Relaxed structures: C2/m BaBiO3(10-1) on I4/m Ba2CaWO6(112)

1 cell of BaBiO3(10-1) on 1 of Ba2CaWO6(112), with [010] along [11-1]; the film is strained by −3.2% and −3.4% in the plane and +2.8% along its normal. The learned potential PET-MAD placed the film on the substrate, for up to three pairs of terminations. DFT then relaxed up to 6 Å on each side of the interface, with the rest of the substrate held and the rest of the film rigid, and the same atoms of each slab alone.

The interface (30 Ba, 16 Bi, 7 Ca, 90 O and 7 W atoms), relaxed in r2SCAN+rVV10:
150
Lattice="5.9258 0 0 0 8.3789 0 0 0 60.48" pbc="T T F"
O 4.606 4.196 7.623
O 2.257 8.37 7.575
Ca 0.295 8.373 8.503
Ba 3.056 2.011 8.601
Ba 3.057 6.352 8.608
O 0.136 2.302 8.756
O 0.151 6.066 8.774
W 5.855 4.183 8.924
O 1.758 4.173 9.536
O 4.311 8.374 10.23
O 1.525 0.033 10.395
O 4.895 4.179 10.442
Ca 2.935 4.186 11.622
O 2.953 6.454 11.615
W 2.965 8.373 11.607
O 3.018 1.917 11.671
Ba 5.922 1.959 11.738
Ba 0.003 6.404 11.74
O 1.609 0 13.012
O 4.326 8.325 13.012
O 1.363 4.189 13.259
O 4.572 4.244 13.259
Ca 0.004 0 14.617
Ba 2.967 2.095 14.617
O 5.892 2.269 14.579
W 0.004 4.189 14.617
Ba 2.967 6.284 14.617
O 0.042 6.11 14.655
O 1.362 4.135 15.975
O 4.571 4.189 15.975
O 4.325 0 16.222
O 1.608 0.054 16.222
O 2.928 6.458 17.542
W 2.966 0 17.58
O 3.004 1.921 17.618
Ba 0.003 2.095 17.58
Ca 2.966 4.189 17.58
Ba 0.003 6.284 17.58
O 1.607 0 18.938
O 4.324 8.325 18.938
O 1.361 4.189 19.185
O 4.57 4.244 19.185
Ca 0.002 0 20.543
Ba 2.965 2.095 20.543
O 5.89 2.269 20.505
W 0.002 4.189 20.543
Ba 2.965 6.284 20.543
O 0.04 6.11 20.581
O 1.36 4.135 21.901
O 4.569 4.189 21.901
O 4.323 0 22.147
O 1.606 0.054 22.148
O 2.911 6.437 23.388
Ba 0.004 2.064 23.482
Ca 2.966 4.177 23.509
Ba 0.005 6.275 23.488
W 2.964 8.346 23.506
O 3.008 1.897 23.597
O 4.321 8.226 24.859
O 1.606 8.302 24.865
O 1.373 4.288 25.14
O 4.561 4.368 25.13
O 5.859 2.273 26.185
Ba 2.956 6.275 26.413
Ca 5.921 0.002 26.498
Ba 2.958 2.063 26.458
W 5.92 4.162 26.463
O 0.045 6.073 26.688
O 1.332 3.92 27.848
O 4.565 4.002 27.846
O 1.496 0.327 28.119
O 4.408 0.254 28.121
O 2.888 6.35 29.059
Ba 5.902 2.077 29.489
Ba 5.905 6.329 29.471
Bi 2.941 4.211 29.625
Bi 2.942 8.373 29.565
O 2.988 2.009 30.066
O 1.493 8.047 31.071
O 4.383 7.999 31.068
O 1.425 4.573 31.228
O 4.451 4.597 31.228
O 5.892 2.208 32.18
Bi 5.895 0.01 32.707
Ba 2.932 2.101 32.746
Bi 5.897 4.212 32.724
Ba 2.93 6.311 32.734
O 5.907 6.219 33.259
O 1.424 3.868 34.224
O 4.446 3.865 34.226
O 1.48 0.352 34.394
O 4.386 0.357 34.394
O 2.936 6.398 35.384
Bi 2.934 0.024 35.902
Ba 5.897 2.111 35.885
Bi 2.934 4.213 35.902
Ba 5.897 6.317 35.917
O 2.931 2.029 36.416
O 1.483 8.072 37.41
O 4.387 8.075 37.408
O 1.423 4.564 37.578
O 4.443 4.559 37.579
O 5.899 2.226 38.568
Bi 5.897 0.041 39.086
Ba 2.934 2.145 39.101
Bi 5.897 4.231 39.086
Ba 2.934 6.317 39.069
O 5.894 6.236 39.6
O 1.424 3.903 40.593
O 4.446 3.9 40.595
O 1.48 0.387 40.763
O 4.386 0.392 40.762
O 2.936 6.433 41.753
Bi 2.934 0.059 42.27
Ba 5.897 2.145 42.253
Bi 2.934 4.248 42.27
Ba 5.897 6.352 42.286
O 2.931 2.064 42.785
O 1.483 8.107 43.779
O 4.387 8.11 43.777
O 1.423 4.599 43.947
O 4.443 4.594 43.947
O 5.899 2.261 44.937
Ba 2.934 6.352 45.438
Bi 5.897 0.076 45.455
Ba 2.934 2.18 45.47
Bi 5.897 4.266 45.455
O 5.894 6.271 45.969
O 1.424 3.938 46.962
O 4.446 3.935 46.964
O 1.48 0.422 47.132
O 4.386 0.427 47.131
O 3 6.484 48.135
Bi 2.894 4.306 48.614
Ba 5.886 6.518 48.597
Bi 2.938 0.11 48.658
Ba 5.877 2.15 48.663
O 2.916 2.137 49.064
O 0.974 4.522 49.924
O 4.563 8.252 50.077
O 1.549 8.186 50.155
O 3.996 4.512 50.686
O 5.599 2.291 51.448
Ba 2.694 2.191 51.72
Bi 5.83 4.338 51.68
Bi 5.525 0.109 52.023
Ba 2.679 6.443 51.99
O 5.561 6.296 52.262
O 3.695 0.224 52.899
O 1.517 4.174 52.883

The strained slab of C2/m BaBiO3(10-1) alone (16 Ba, 16 Bi and 48 O atoms), relaxed in r2SCAN+rVV10:
80
Lattice="5.9258 0 0 0 8.3789 0 0 0 38.4" pbc="T T F"
O 1.389 0.125 7.013
O 5.134 4.081 6.99
O 3.259 6.371 7.674
Bi 3.298 4.179 7.85
Ba 0.226 6.235 7.913
Ba 0.21 2.112 8.181
Bi 3 8.34 8.204
O 3.244 2.009 8.463
O 4.832 8.181 9.178
O 1.371 4.483 9.736
O 4.274 4.412 9.797
O 1.918 8.158 9.959
O 5.925 2.152 10.828
Ba 2.962 2.151 11.218
Bi 5.897 4.186 11.223
Ba 2.954 6.155 11.278
Bi 0.024 8.369 11.265
O 5.836 6.191 11.752
O 1.425 3.874 12.745
O 4.446 3.87 12.747
O 1.481 0.358 12.915
O 4.387 0.363 12.915
O 2.937 6.404 13.905
Bi 2.935 0.029 14.422
Ba 5.898 2.116 14.405
Bi 2.935 4.219 14.422
Ba 5.897 6.322 14.438
O 2.932 2.035 14.937
O 1.484 8.077 15.931
O 4.388 8.081 15.929
O 1.424 4.569 16.099
O 4.444 4.564 16.099
O 5.9 2.232 17.089
Bi 5.898 0.047 17.607
Ba 2.935 2.15 17.622
Bi 5.898 4.236 17.607
Ba 2.935 6.323 17.59
O 5.895 6.242 18.121
O 1.425 3.909 19.114
O 4.446 3.905 19.116
O 1.481 0.393 19.284
O 4.387 0.397 19.283
O 2.937 6.439 20.273
Bi 2.935 0.065 20.791
Ba 5.898 2.151 20.774
Bi 2.935 4.254 20.791
Ba 5.897 6.357 20.806
O 2.932 2.07 21.306
O 1.484 8.112 22.3
O 4.388 8.116 22.298
O 1.424 4.604 22.468
O 4.444 4.599 22.468
O 5.9 2.267 23.458
Bi 5.898 0.082 23.976
Ba 2.935 2.185 23.991
Bi 5.898 4.271 23.976
Ba 2.935 6.358 23.959
O 5.895 6.277 24.49
O 1.425 3.944 25.483
O 4.446 3.94 25.485
O 1.481 0.427 25.652
O 4.387 0.432 25.652
O 3.001 6.49 26.656
Bi 2.895 4.311 27.135
Ba 5.887 6.523 27.118
Bi 2.939 0.115 27.179
Ba 5.878 2.156 27.185
O 2.917 2.143 27.585
O 0.974 4.528 28.445
O 4.564 8.257 28.598
O 1.55 8.192 28.676
O 3.997 4.517 29.207
O 5.6 2.296 29.969
Ba 2.695 2.197 30.241
Bi 5.831 4.343 30.201
Bi 5.526 0.115 30.544
Ba 2.679 6.448 30.511
O 5.562 6.301 30.782
O 3.696 0.229 31.42
O 1.518 4.179 31.404

The interface (30 Ba, 16 Bi, 7 Ca, 90 O and 7 W atoms), relaxed in r2SCAN+rVV10:
150
Lattice="5.9258 0 0 0 8.3789 0 0 0 60.48" pbc="T T F"
O 1.465 4.168 7.49
O 4.47 4.214 7.489
W 0.003 4.184 8.552
O 5.894 2.238 8.742
Ba 2.973 2.39 8.838
Ba 2.961 5.981 8.836
O 0.042 6.133 8.757
Ca 0.005 8.377 8.821
O 1.362 4.155 10.127
O 4.578 4.201 10.125
O 1.643 0.049 10.23
O 4.29 8.356 10.23
Ba 0.008 2.188 11.609
Ba 0.006 6.189 11.612
O 2.92 6.461 11.627
O 3.009 1.911 11.68
Ca 2.969 4.187 11.7
W 2.968 8.374 11.661
O 1.609 0 13.006
O 4.326 8.325 13.006
O 1.363 4.189 13.253
O 4.572 4.244 13.253
Ca 0.004 0 14.611
Ba 2.967 2.095 14.611
O 5.892 2.269 14.573
W 0.004 4.189 14.611
O 0.042 6.11 14.649
Ba 2.967 6.284 14.611
O 1.362 4.135 15.969
O 4.571 4.189 15.969
O 4.325 0 16.216
O 1.608 0.054 16.216
O 2.928 6.458 17.536
W 2.966 0 17.574
O 3.004 1.921 17.612
Ba 0.003 2.095 17.574
Ca 2.966 4.189 17.574
Ba 0.003 6.284 17.574
O 1.607 0 18.932
O 4.324 8.325 18.932
O 1.361 4.189 19.178
O 4.57 4.244 19.179
Ca 0.002 0 20.537
Ba 2.965 2.095 20.537
O 5.89 2.269 20.499
W 0.002 4.189 20.537
Ba 2.965 6.284 20.537
O 0.04 6.11 20.575
O 1.36 4.135 21.895
O 4.569 4.189 21.895
O 4.323 0 22.141
O 1.606 0.054 22.141
O 2.915 6.439 23.38
Ba 0.006 2.065 23.469
Ca 2.964 4.177 23.492
Ba 0.003 6.276 23.485
W 2.965 8.343 23.504
O 3.006 1.895 23.594
O 4.315 8.226 24.868
O 1.609 8.297 24.871
O 1.351 4.305 25.078
O 4.536 4.372 25.112
O 5.857 2.269 26.151
Ba 2.967 2.075 26.432
W 5.921 4.168 26.43
Ba 2.951 6.254 26.413
Ca 5.921 0.009 26.511
O 0.042 6.085 26.666
O 1.354 3.923 27.759
O 4.606 4.003 27.817
O 1.494 0.318 28.172
O 4.423 0.278 28.182
O 2.924 6.373 29.132
Ba 5.915 2.127 29.473
Ba 5.906 6.31 29.477
Bi 2.949 0.006 29.612
Bi 2.947 4.206 29.626
O 2.969 1.988 30.145
O 1.448 4.565 31.117
O 4.426 4.584 31.128
O 1.472 7.987 31.182
O 4.415 7.967 31.185
O 5.9 1.986 32.158
Bi 5.904 0.001 32.72
Bi 5.903 4.193 32.708
Ba 2.938 6.262 32.747
Ba 2.941 2.094 32.803
O 5.912 6.374 33.219
O 1.429 0.328 34.246
O 4.45 0.324 34.244
O 1.488 3.836 34.413
O 4.394 3.84 34.414
O 2.938 6.173 35.403
Ba 5.903 2.082 35.904
Bi 2.94 4.168 35.921
Ba 5.903 6.255 35.936
Bi 2.94 8.358 35.921
O 2.943 2.163 36.435
O 1.487 4.496 37.428
O 4.392 4.5 37.43
O 1.431 8.012 37.598
O 4.451 8.008 37.597
O 5.901 1.966 38.588
Ba 2.941 2.048 39.121
Bi 5.903 4.151 39.105
Ba 2.94 6.254 39.088
Bi 5.903 8.34 39.105
O 5.906 6.335 39.62
O 1.429 0.293 40.614
O 4.45 0.289 40.612
O 1.488 3.801 40.782
O 4.394 3.805 40.782
O 2.938 6.138 41.772
Ba 5.903 2.047 42.273
Bi 2.94 4.133 42.29
Ba 5.903 6.22 42.305
Bi 2.94 8.323 42.29
O 2.943 2.128 42.804
O 1.487 4.461 43.797
O 4.392 4.465 43.799
O 1.431 7.977 43.967
O 4.451 7.973 43.966
O 5.901 1.931 44.956
Ba 2.941 2.013 45.49
Bi 5.903 4.116 45.474
Ba 2.94 6.219 45.457
Bi 5.903 8.306 45.474
O 5.906 6.3 45.989
O 1.429 0.258 46.983
O 4.45 0.254 46.981
O 1.488 3.766 47.151
O 4.394 3.771 47.151
O 2.886 6.099 48.166
Ba 5.887 2.023 48.594
Bi 2.919 4.087 48.649
Ba 5.852 6.119 48.665
Bi 2.87 8.276 48.714
O 2.943 2.073 49.102
O 0.976 8.149 49.946
O 1.406 4.355 50.102
O 4.367 4.463 50.134
O 3.988 8.078 50.953
O 5.728 2.063 51.183
Ba 2.892 2.112 51.778
Bi 5.841 4.045 51.817
Bi 5.869 8.275 51.777
O 0.033 6.119 51.888
Ba 2.868 5.844 52.092
O 1.503 3.817 52.997
O 4.215 3.903 52.974

The strained slab of C2/m BaBiO3(10-1) alone (16 Ba, 16 Bi and 48 O atoms), relaxed in r2SCAN+rVV10:
80
Lattice="5.9258 0 0 0 8.3789 0 0 0 38.4" pbc="T T F"
O 1.251 0.162 6.927
O 4.468 0.265 6.88
Ba 5.837 6.614 7.866
Bi 2.888 0.052 8.057
Bi 2.936 4.192 8.108
O 3.011 6.359 8.114
Ba 5.867 1.969 8.153
O 2.761 2.04 8.692
O 1.035 4.366 8.852
O 1.41 8.07 9.785
O 4.367 8.185 9.801
O 3.942 4.31 9.957
O 5.899 2.047 10.828
Bi 5.822 4.202 11.212
Ba 2.892 6.371 11.218
Bi 5.88 0.022 11.261
Ba 2.919 2.063 11.289
O 5.828 6.387 11.735
O 4.451 0.332 12.749
O 1.429 0.335 12.751
O 1.488 3.843 12.918
O 4.395 3.848 12.919
O 2.939 6.181 13.908
Ba 5.903 2.09 14.409
Bi 2.941 4.176 14.426
Ba 5.904 6.262 14.441
Bi 2.941 8.366 14.426
O 2.944 2.171 14.94
O 1.488 4.504 15.933
O 4.392 4.507 15.935
O 1.432 8.02 16.103
O 4.451 8.015 16.102
O 5.902 1.974 17.093
Ba 2.941 2.055 17.626
Bi 5.904 4.159 17.61
Ba 2.94 6.262 17.593
Bi 5.904 8.348 17.61
O 5.907 6.343 18.125
O 1.429 0.3 19.119
O 4.451 0.297 19.117
O 1.488 3.808 19.287
O 4.395 3.813 19.287
O 2.939 6.146 20.277
Ba 5.903 2.055 20.778
Bi 2.941 4.141 20.795
Ba 5.904 6.228 20.81
Bi 2.941 8.331 20.795
O 2.944 2.136 21.309
O 1.488 4.469 22.302
O 4.392 4.472 22.304
O 1.432 7.985 22.472
O 4.451 7.98 22.471
O 5.902 1.939 23.461
Ba 2.941 2.021 23.994
Bi 5.904 4.124 23.979
Ba 2.94 6.227 23.962
Bi 5.904 8.313 23.979
O 5.907 6.308 24.494
O 1.429 0.266 25.488
O 4.451 0.262 25.486
O 1.488 3.773 25.656
O 4.395 3.778 25.656
O 2.887 6.107 26.671
Ba 5.888 2.031 27.099
Bi 2.92 4.094 27.153
Ba 5.853 6.127 27.17
Bi 2.87 8.284 27.219
O 2.943 2.08 27.607
O 0.976 8.157 28.451
O 1.406 4.363 28.607
O 4.368 4.47 28.639
O 3.988 8.085 29.458
O 5.728 2.071 29.688
Ba 2.892 2.12 30.283
Bi 5.842 4.053 30.322
Bi 5.87 8.282 30.282
O 0.034 6.126 30.393
Ba 2.869 5.852 30.597
O 1.504 3.825 31.502
O 4.215 3.911 31.479

The interface (30 Ba, 16 Bi, 7 Ca, 90 O and 7 W atoms), relaxed in r2SCAN+rVV10:
150
Lattice="5.9258 0 0 0 8.3789 0 0 0 60.48" pbc="T T F"
O 1.465 4.168 7.531
O 4.47 4.214 7.53
W 0.003 4.184 8.592
O 5.894 2.238 8.783
O 0.042 6.133 8.798
Ba 2.973 2.39 8.879
Ba 2.961 5.981 8.877
Ca 0.005 8.377 8.862
O 1.362 4.155 10.167
O 4.578 4.201 10.165
O 1.643 0.049 10.27
O 4.29 8.356 10.27
Ba 0.008 2.188 11.65
O 3.009 1.911 11.721
Ca 2.969 4.187 11.741
Ba 0.006 6.189 11.653
O 2.92 6.461 11.667
W 2.968 8.374 11.701
O 1.609 0 13.047
O 4.326 8.325 13.047
O 1.363 4.189 13.293
O 4.572 4.244 13.293
O 5.892 2.269 14.613
Ca 0.004 0 14.652
Ba 2.967 2.095 14.652
W 0.004 4.189 14.652
O 0.042 6.11 14.69
Ba 2.967 6.284 14.652
O 1.362 4.135 16.01
O 4.571 4.189 16.01
O 4.325 0 16.256
O 1.608 0.054 16.256
W 2.966 0 17.615
Ba 0.003 2.095 17.615
Ca 2.966 4.189 17.615
Ba 0.003 6.284 17.615
O 2.928 6.458 17.576
O 3.004 1.921 17.653
O 1.607 0 18.973
O 4.324 8.325 18.973
O 1.361 4.189 19.219
O 4.57 4.244 19.219
O 5.89 2.269 20.539
Ca 0.002 0 20.577
Ba 2.965 2.095 20.577
W 0.002 4.189 20.577
O 0.04 6.11 20.616
Ba 2.965 6.284 20.577
O 1.36 4.135 21.936
O 4.569 4.189 21.936
O 4.323 0 22.182
O 1.606 0.054 22.182
W 2.963 0.045 23.544
O 3.007 1.948 23.485
Ba 0.001 2.109 23.529
Ca 2.965 4.207 23.528
Ba 5.919 6.322 23.518
O 2.926 6.488 23.577
O 1.61 0.113 24.909
O 4.317 0.052 24.915
O 4.597 4.093 25.093
O 1.414 4.052 25.176
O 0.053 6.118 26.223
Ba 2.98 2.136 26.448
W 0.002 4.22 26.47
Ba 2.955 6.314 26.464
Ca 0.006 8.377 26.553
O 5.898 2.297 26.672
O 4.529 4.425 27.769
O 1.275 4.369 27.894
O 1.51 8.096 28.22
O 4.438 8.091 28.221
O 2.976 2.018 29.174
Ba 0.024 2.08 29.509
Ba 0.001 6.261 29.511
Bi 2.975 0.007 29.655
Bi 2.977 4.184 29.666
O 2.976 6.407 30.189
O 4.519 3.817 31.108
O 1.506 0.421 31.226
O 4.45 0.414 31.225
O 1.539 3.817 31.215
O 0.022 6.408 32.196
Bi 0.019 4.198 32.746
Bi 0.015 0.012 32.76
Ba 2.99 2.129 32.788
Ba 2.974 6.297 32.845
O 0.011 2.017 33.261
O 1.465 8.067 34.283
O 4.486 8.063 34.285
O 1.521 4.551 34.453
O 4.427 4.556 34.453
O 2.977 2.218 35.443
Ba 0.012 6.309 35.944
Bi 2.975 0.033 35.961
Ba 0.012 2.136 35.976
Bi 2.975 4.223 35.961
O 2.971 6.228 36.475
O 1.523 3.891 37.47
O 4.428 3.895 37.468
O 1.464 0.384 37.637
O 4.484 0.379 37.638
O 0.014 6.425 38.628
Bi 0.012 0.051 39.145
Ba 2.975 2.137 39.128
Bi 0.012 4.24 39.145
Ba 2.975 6.343 39.16
O 0.009 2.056 39.66
O 1.465 8.102 40.652
O 4.486 8.098 40.654
O 1.521 4.585 40.822
O 4.427 4.59 40.822
O 2.977 2.253 41.812
Bi 2.975 0.068 42.33
Ba 0.012 2.171 42.345
Bi 2.975 4.258 42.33
Ba 0.012 6.344 42.312
O 2.971 6.263 42.844
O 1.523 3.926 43.839
O 4.428 3.93 43.836
O 1.464 0.418 44.006
O 4.484 0.414 44.007
O 0.014 6.46 44.996
Bi 0.012 0.086 45.514
Ba 2.975 2.172 45.497
Bi 0.012 4.275 45.514
Ba 2.975 6.378 45.529
O 0.009 2.091 46.028
O 1.465 8.137 47.021
O 4.486 8.133 47.023
O 1.521 4.62 47.191
O 4.427 4.625 47.19
O 3.041 2.304 48.194
Bi 2.935 0.125 48.673
Ba 0.001 2.338 48.657
Bi 2.979 4.308 48.717
Ba 5.918 6.349 48.723
O 2.957 6.335 49.124
O 1.014 0.342 49.983
O 4.604 4.071 50.136
O 1.59 4.006 50.215
O 4.037 0.332 50.745
O 5.64 6.489 51.507
Bi 5.871 0.158 51.74
Ba 2.735 6.389 51.779
Ba 2.72 2.262 52.049
Bi 5.566 4.308 52.082
O 5.602 2.115 52.321
O 1.558 8.373 52.942
O 3.736 4.422 52.958
